Relaxed surfaces of Ca2NbO4 (Pbam)

Miller indices refer to the conventional cell with roughly a = 5.8 Å, b = 9.9 Å, c = 3.2 Å. A slab's termination, or an adsorbate's site, needn't be the most stable one. Unless it was free, the lattice is the bulk crystal's, which may come from another functional.

A (011) slab (32 Ca, 16 Nb and 64 O atoms), relaxed in r2SCAN with the first 44 atoms held:
112
Lattice="11.4396 0 0 -5.7198 10.1416 0 0 0 27.0543" pbc="T T F"
Nb 0 1.587 11.202
Nb 5.72 1.587 11.202
O -1.535 6.228 11.349
O 4.185 6.228 11.349
Ca 0.415 5.041 11.754
Ca 6.134 5.041 11.754
O -4.974 9.996 11.793
O 0.745 9.996 11.793
Ca 3.275 3.733 12.2
Ca 8.994 3.733 12.2
O -2.115 8.92 12.161
O 3.605 8.92 12.161
O 1.325 2.547 12.605
O 7.044 2.547 12.605
Nb -2.86 7.187 12.752
Nb 2.86 7.187 12.752
O 4.395 1.686 12.899
O 10.115 1.686 12.899
Ca 2.445 0.5 13.304
Ca 8.165 0.5 13.304
O 2.115 5.455 13.343
O 7.834 5.455 13.343
O -0.745 4.378 13.711
O 4.974 4.378 13.711
Ca -0.415 9.333 13.75
Ca 5.305 9.333 13.75
O -4.185 8.147 14.155
O 1.535 8.147 14.155
Nb 0 2.646 14.302
Nb 5.72 2.646 14.302
O -1.535 7.286 14.449
O 4.185 7.286 14.449
O 0.745 0.913 14.894
O 6.465 0.913 14.894
Ca 0.415 6.1 14.854
Ca 6.134 6.1 14.854
Ca -2.445 4.792 15.301
Ca 3.275 4.792 15.301
O -2.115 9.978 15.261
O 3.605 9.978 15.261
O 1.325 3.605 15.706
O 7.044 3.605 15.706
Nb -2.86 8.246 15.852
Nb 2.86 8.246 15.852
Ca -0.422 7.448 7.626
Ca 5.298 7.448 7.626
O -0.627 2.302 7.723
O 5.093 2.302 7.723
O 1.341 6.156 8.293
O 7.061 6.156 8.293
O -1.6 5.241 8.446
O 4.12 5.24 8.447
Nb -0.103 0.748 8.644
Nb 5.617 0.748 8.644
Ca 0.339 4.123 8.657
Ca 6.059 4.123 8.657
O 0.569 9.078 8.798
O 6.289 9.078 8.797
Ca 3.313 2.804 9.084
Ca 9.033 2.804 9.084
O -2.038 7.84 9.148
O 3.682 7.84 9.148
Nb -2.912 6.146 9.489
Nb 2.808 6.146 9.489
O 1.464 1.601 9.566
O 7.184 1.601 9.566
O 4.173 0.74 9.994
O 9.893 0.74 9.994
Ca -3.301 9.471 10.118
Ca 2.418 9.471 10.118
O 2.121 4.404 10.239
O 7.841 4.404 10.239
O -0.712 3.339 10.612
O 5.008 3.339 10.613
Ca -0.405 8.173 10.748
Ca 5.315 8.173 10.748
O 1.623 7.079 11.015
O 7.343 7.079 11.015
O -1.237 2.754 16.039
O 4.483 2.754 16.039
Ca 2.455 1.66 16.306
Ca 8.174 1.66 16.306
O -3.572 6.494 16.442
O 2.148 6.494 16.442
O -0.738 5.429 16.815
O 4.981 5.429 16.815
Ca 5.278 0.362 16.936
Ca 10.998 0.362 16.936
O -4.406 9.093 17.06
O 1.314 9.093 17.06
O -1.396 8.232 17.488
O 4.324 8.232 17.488
Nb -0.052 3.687 17.565
Nb 5.668 3.687 17.566
O 0.822 1.993 17.907
O 6.542 1.993 17.907
Ca 0.453 7.029 17.97
Ca 6.173 7.029 17.97
O 3.429 0.755 18.257
O 9.149 0.755 18.257
Ca -2.521 5.71 18.397
Ca 3.199 5.71 18.398
Nb -2.963 9.085 18.41
Nb 2.757 9.085 18.41
O 1.26 4.593 18.607
O 6.98 4.593 18.608
O -1.519 3.678 18.761
O 4.201 3.678 18.761
O -3.487 7.531 19.332
O 2.233 7.531 19.332
Ca 2.438 2.385 19.428
Ca 8.158 2.385 19.428

A (121) slab (24 Ca, 12 Nb and 48 O atoms, net moment 0.4 μB), relaxed in r2SCAN with the first 31 atoms held:
84
Lattice="6.5916 0 0 3.2565 11.1555 0 0 0 29.5203" pbc="T T F"
Ca 4.47 10.347 12.227
Nb 1.668 2.68 12.402
Ca 2.122 6.168 12.577
O 6.424 5.769 13.01
Ca 4.604 4.255 13.095
O 7.741 8.314 13.2
O 6.296 2.682 13.29
Nb 5.777 7.533 13.625
O 9.241 11 13.596
O 2.314 4.066 13.653
O 2.003 1.229 13.959
O 3.814 6.753 14.049
O 5.131 9.297 14.239
Ca 6.951 10.812 14.154
Ca 2.841 8.898 14.673
Nb 6.631 1.231 14.848
Ca 7.085 4.719 15.022
Ca 2.975 2.806 15.541
O 4.796 4.321 15.456
O 6.113 6.865 15.646
O 4.667 1.234 15.736
O 7.612 9.551 16.042
O 7.278 2.617 16.099
Nb 4.149 6.084 16.071
O 3.631 10.935 16.405
O 2.186 5.304 16.495
Ca 5.323 9.363 16.6
O 3.502 7.848 16.685
Ca 7.805 7.449 17.119
Nb 8.259 10.938 17.293
Ca 5.457 3.271 17.468
Ca 5.061 9.195 7.683
Nb 4.476 5.21 8.014
Ca 7.75 7.242 8.147
O 2.955 8.606 8.197
O 2.649 5.608 8.433
O 5.45 6.786 8.597
O 4.196 10.994 8.638
O 2.526 2.691 8.8
Ca 6.888 2.185 8.968
O 5.384 3.911 9.112
O 6.908 9.463 9.062
Nb 8.916 10.184 9.157
O 5.08 0.825 9.403
Ca 2.825 0.643 9.716
Nb 3.211 4.038 9.927
Ca 3.768 7.476 10.186
O 8.006 7.2 10.52
Ca 6.276 5.604 10.648
O 1.409 4.199 10.979
O 2.842 9.568 10.97
Nb 7.397 8.971 11.124
O 0.972 1.313 11.157
O 3.968 5.47 11.238
O 3.603 2.666 11.527
O 5.475 8.187 11.596
Ca 5.296 1.181 11.736
O 6.777 10.731 11.768
Ca 1.409 1.356 17.943
O 3.212 2.995 17.92
O 6.444 11.073 18.045
O 4.779 5.483 18.051
Nb 2.848 4.89 18.326
O 6.049 8.252 18.448
O 5.727 1.204 18.482
O 8.592 9.59 18.685
O 7.256 3.988 18.764
O 1.98 6.429 19.072
Ca 3.756 8.083 19.181
Ca 6.205 6.344 19.695
Nb 6.665 9.568 19.924
Ca 3.83 1.89 20.003
O 1.578 1.645 20.254
O 4.822 9.83 20.261
Nb 7.499 3.434 20.52
Ca 6.459 0.175 20.556
O 2.846 4.034 20.636
O 7.5 11.01 20.803
O 4.288 6.558 20.87
O 7.279 8.156 20.931
O 5.778 2.694 21.042
O 6.979 5.038 21.487
Ca 2.171 6.453 21.484
Ca 4.763 4.641 21.91

A (111) slab (32 Ca, 16 Nb and 64 O atoms), relaxed in r2SCAN with the first 56 atoms held:
112
Lattice="6.5916 0 0 3.2565 20.0201 0 0 0 24.9474" pbc="T T F"
O 2.649 2.951 10.236
O 4.277 12.961 10.236
O 5.259 4.382 10.25
O 6.888 14.392 10.25
Ca 3.75 8.027 10.428
Ca 5.378 18.037 10.428
O 1.149 0.249 10.508
O 2.778 10.259 10.508
Ca 6.951 2.905 10.823
Ca 8.58 12.915 10.823
O 1.461 7.746 10.946
O 3.089 17.756 10.946
Nb 3.296 4.601 11.111
Nb 7.406 9.606 11.111
Nb 4.924 14.611 11.111
Nb 9.034 19.616 11.111
O 5.131 1.457 11.276
O 6.759 11.467 11.276
Ca 6.232 6.298 11.398
Ca 7.86 16.308 11.398
O 5.442 8.954 11.713
O 7.07 18.964 11.713
Ca 2.841 1.176 11.794
Ca 4.47 11.186 11.794
O 1.332 4.821 11.972
O 3.943 6.251 11.986
O 2.96 14.831 11.972
O 5.571 16.262 11.986
O 1.021 2.144 12.961
O 3.631 3.575 12.976
O 2.649 12.154 12.961
O 5.259 13.585 12.976
Ca 2.122 7.219 13.154
O 7.741 9.452 13.234
Ca 3.75 17.229 13.154
O 9.369 19.462 13.234
Ca 5.323 2.097 13.549
Ca 6.951 12.107 13.549
O 6.424 6.938 13.672
O 8.052 16.948 13.672
Nb 1.668 3.794 13.837
Nb 5.777 8.799 13.837
Nb 3.296 13.804 13.837
Nb 7.406 18.809 13.837
O 3.502 0.65 14.001
O 5.131 10.66 14.001
Ca 4.604 5.491 14.124
Ca 6.232 15.501 14.124
O 3.814 8.146 14.439
O 5.442 18.156 14.439
Ca 1.213 0.369 14.519
Ca 2.841 10.379 14.519
O 6.296 4.013 14.697
O 2.314 5.444 14.712
O 7.924 14.023 14.697
O 3.943 15.454 14.712
O 4.094 3.797 7.58
O 5.722 13.807 7.58
Ca 5.032 8.865 7.731
Ca 6.661 18.875 7.731
O 6.795 5.142 7.766
O 8.423 15.151 7.766
O 2.478 0.92 8.01
Ca 1.87 3.55 8.005
O 4.107 10.93 8.01
Ca 3.498 13.559 8.004
O 2.859 8.539 8.21
O 4.487 18.549 8.21
Nb 5.032 5.182 8.42
Nb 6.66 15.192 8.42
O 6.651 2.169 8.591
O 8.279 12.179 8.591
Nb 0.624 0.329 8.674
Ca 1.259 7.005 8.659
Nb 2.252 10.339 8.674
Ca 2.887 17.015 8.659
Ca 4.369 1.917 8.925
O 6.841 9.666 8.904
Ca 5.998 11.927 8.925
O 8.47 19.677 8.904
O 5.491 7.056 9.215
O 7.119 17.066 9.215
O 2.949 5.628 9.342
O 4.578 15.638 9.342
O 2.015 2.768 15.606
O 3.643 12.778 15.606
O 6.064 1.34 15.733
O 7.693 11.35 15.733
Ca 7.185 6.478 16.022
O 6.342 8.739 16.041
Ca 8.813 16.488 16.022
O 7.971 18.749 16.041
Ca 3.704 1.39 16.289
Nb 4.339 8.066 16.274
Ca 5.333 11.4 16.289
Nb 5.967 18.076 16.274
O 4.904 6.226 16.356
O 6.532 16.236 16.356
Nb 6.523 3.213 16.527
Nb 8.151 13.223 16.527
O 3.733 9.866 16.737
O 5.361 19.876 16.737
Ca 3.094 4.845 16.942
O 2.485 7.475 16.938
Ca 4.722 14.855 16.942
O 4.113 17.485 16.938
O 4.76 3.253 17.182
Ca 1.559 9.54 17.216
O 6.388 13.263 17.182
Ca 3.187 19.55 17.216
O 0.87 4.598 17.367
O 2.498 14.608 17.367

A (101) slab (16 Ca, 8 Nb and 32 O atoms), relaxed in r2SCAN with the first 22 atoms held:
56
Lattice="6.5916 0 0 0 9.5979 0 0 0 26.4958" pbc="T T F"
Nb 5.777 0 11.116
Ca 2.841 1.709 11.322
O 6.424 7.767 11.486
O 3.631 4.344 11.774
O 3.814 9.143 11.879
O 1.021 2.968 12.167
Ca 4.604 6.507 12.331
Nb 1.668 4.799 12.537
Ca 5.323 3.09 12.743
O 2.314 6.63 12.908
O 6.113 0.455 13.196
O 6.296 5.254 13.3
O 3.502 1.831 13.588
Ca 0.494 7.889 13.753
Nb 4.149 0 13.959
Ca 1.213 1.709 14.165
O 4.796 7.767 14.329
O 2.003 4.344 14.617
O 2.186 9.143 14.722
O 5.984 2.968 15.01
Ca 2.975 6.507 15.174
Nb 0.039 4.799 15.38
O 6.546 1.654 8.035
O 2.618 0.353 8.144
Ca 3.418 7.966 8.147
Ca 4.315 1.693 8.437
O 1.244 7.776 8.676
Nb 0.678 0.083 8.764
O 5.121 4.437 9.008
O 5.309 8.921 9.062
O 2.641 3.028 9.383
Ca 6.2 6.541 9.472
Ca 0.37 3.198 9.744
Nb 3.433 4.697 9.81
O 3.88 6.631 10.064
O 1.3 5.283 10.522
O 1.203 0.454 10.642
O 5.131 1.835 10.73
Ca 2.115 7.823 10.957
Ca 3.702 3.024 15.539
O 0.686 6.634 15.766
O 4.614 5.253 15.854
O 4.517 0.484 15.974
O 1.936 1.832 16.432
Nb 2.384 9.496 16.686
Ca 5.447 7.997 16.752
Ca 6.208 1.742 17.023
O 3.176 7.826 17.112
O 0.508 4.122 17.434
O 0.696 9.236 17.488
Nb 5.138 4.882 17.731
O 4.573 2.977 17.819
Ca 1.502 6.492 18.059
Ca 2.399 3.167 18.349
O 3.199 5.152 18.352
O 5.862 6.453 18.461
